Crystal record: MgBeSbH (P3m1)

This crystal was built from CaBeSbH (P3m1; itself a constructed crystal) by replacing Ca by Mg.

How was it computed?
Structure relaxed by r2SCAN in the program VASP. Relaxed separately: PBEsol (Quantum ESPRESSO), the machine-learned potential PET-OMAD-S and LAK (VASP).

Computing times, on virtual CPUs of a shared Intel Xeon server
Method | k-points | One run
r2SCAN (VASP) | 10×10×8 | not given
r2SCAN (GPAW) | 10×10×8 | 2.6 min on 2 CPUs
PBEsol (Quantum ESPRESSO) | 10×10×8 | not given
LAK (VASP) | 10×10×8 | not given
TASK (VASP) | 10×10×8 | not given
HSE06 (VASP) | 10×10×8 | not given
PET-OMAD-S | n/a | under 1 s on 1 CPU
One run is the wall time to compute the 4-atom cell from scratch, at fixed geometry with those k-points, plus any analysis of its bands, orbitals and charges, which differs between methods. HSE06 (VASP) takes its exact exchange from every second k-point along each axis.

The density of states is a broadened average over interpolated bands, and can be 20% or more from the value at the Fermi level itself.

What does the calculation predict?
Property | r2SCAN | PBEsol | PET-OMAD-S | LAK
Formation energy (eV/atom) | −0.080 | −0.082 | −0.098 | 0.017
Volume per atom (Å³) | 15.52 | 15.17 | 14.95 | 16.05
Bulk modulus (GPa) | n/a | 59 | 60 | n/a
Density of states at E_F (states/eV per atom) | 0.11 | 0.13 | n/a | 0.11
Shear modulus (GPa) | n/a | 27 | 18 | n/a
Debye temperature from elasticity (K) | n/a | 338 | 276 | n/a
Highest phonon at Γ (cm⁻¹) | n/a | 1625 | 1599 | n/a

It has no band gap in r2SCAN. It has none in HSE06 either.

What is known of its stability?
At 0 K, PBEsol finds no imaginary vibration at the zone centre, though PET-OMAD-S finds a vibration that is very soft or unstable.

Where are the atoms?
The crystal is trigonal (P3m1). Its primitive cell in extended XYZ format, in Å:
4
Lattice="3.9424 0 0 -1.9712 3.4142 0 0 0 4.6108" pbc="T T T"
H 0 2.276 0.218
Be 0 2.276 1.639
Mg 0 0 0.092
Sb 1.971 1.138 2.5